Relaxed structures: ZnCo2O4

One point defect at a time was put into ZnCo2O4: Zn-on-Co antisite; Zn vacancy. The perfect cell has 28 atoms. Its lattice was held, and the atoms relaxed.

ZnCo2O4 (Fd-3m), relaxed in r2SCAN (VASP):
{"group": "Fd-3m", "origin": 2, "cell": {"a": 8.073}, "sites": [["Co", "16d", 0, 0, 0.5], ["O", "32e", 0.0141, 0.0141, 0.7359], ["Zn", "8a", 0.125, 0.125, 0.125]]}

ZnCo2O4 (Fd-3m), relaxed in PBEsol (VASP):
{"group": "Fd-3m", "origin": 2, "cell": {"a": 8.043}, "sites": [["Co", "16c", 0, 0, 0], ["O", "32e", 0.0148, 0.0148, 0.2352], ["Zn", "8b", 0.125, 0.125, 0.625]]}

A neutral Zn-on-Co antisite in ZnCo2O4 (Fd-3m), 28-atom cell, spin-polarized, relaxed in r2SCAN (VASP):
{"group": "P2/m", "cell": {"a": 5.708, "b": 5.708, "c": 8.073, "beta": 90.0}, "sites": [["Co", "1a", 0, 0, 0], ["Co", "1f", 0, 0.5, 0.5], ["Co", "1h", 0.5, 0.5, 0.5], ["Co", "4o", 0.2451, 0.2505, 0.2523], ["O", "2m", 0.0218, 0, 0.2373], ["O", "2m", 0.4601, 0, 0.2536], ["O", "2n", 0.0252, 0.5, 0.2664], ["O", "2n", 0.4695, 0.5, 0.2637], ["O", "4o", 0.2321, 0.2319, 0.0198], ["O", "4o", 0.2486, 0.2804, 0.4867], ["Zn", "1d", 0.5, 0, 0], ["Zn", "2m", 0.2552, 0, 0.6212], ["Zn", "2n", 0.2483, 0.5, 0.876]]}

A neutral Zn-on-Co antisite in ZnCo2O4 (Fd-3m), 28-atom cell, spin-polarized, relaxed in PBEsol (VASP):
{"group": "P2/m", "cell": {"a": 5.688, "b": 5.688, "c": 8.043, "beta": 90.0}, "sites": [["Co", "1a", 0, 0, 0], ["Co", "1f", 0, 0.5, 0.5], ["Co", "1h", 0.5, 0.5, 0.5], ["Co", "4o", 0.245, 0.2508, 0.2527], ["O", "2m", 0.0232, 0, 0.2368], ["O", "2m", 0.4582, 0, 0.2548], ["O", "2n", 0.0264, 0.5, 0.2672], ["O", "2n", 0.4681, 0.5, 0.2648], ["O", "4o", 0.2316, 0.2319, 0.0207], ["O", "4o", 0.2484, 0.2819, 0.4864], ["Zn", "1d", 0.5, 0, 0], ["Zn", "2m", 0.2554, 0, 0.6212], ["Zn", "2n", 0.2474, 0.5, 0.8766]]}

A neutral Zn vacancy in ZnCo2O4 (Fd-3m), 28-atom cell, spin-polarized, relaxed in r2SCAN (VASP):
{"group": "P-4m2", "cell": {"a": 5.708, "c": 8.073}, "sites": [["Co", "4j", 0, 0.2534, 0.3747], ["Co", "4k", 0.2507, 0.5, 0.1268], ["O", "4j", 0, 0.2217, 0.6097], ["O", "4j", 0, 0.2778, 0.1379], ["O", "4k", 0.2113, 0.5, 0.3555], ["O", "4k", 0.2781, 0.5, 0.8879], ["Zn", "1a", 0, 0, 0], ["Zn", "2g", 0, 0.5, 0.7447]]}

A neutral Zn vacancy in ZnCo2O4 (Fd-3m), 28-atom cell, spin-polarized, relaxed in PBEsol (VASP):
{"group": "P-4m2", "cell": {"a": 5.688, "c": 8.043}, "sites": [["Co", "4j", 0, 0.2536, 0.3745], ["Co", "4k", 0.2504, 0.5, 0.1268], ["O", "4j", 0, 0.2214, 0.6091], ["O", "4j", 0, 0.2792, 0.1384], ["O", "4k", 0.2118, 0.5, 0.3553], ["O", "4k", 0.2798, 0.5, 0.8882], ["Zn", "1a", 0, 0, 0], ["Zn", "2g", 0, 0.5, 0.745]]}
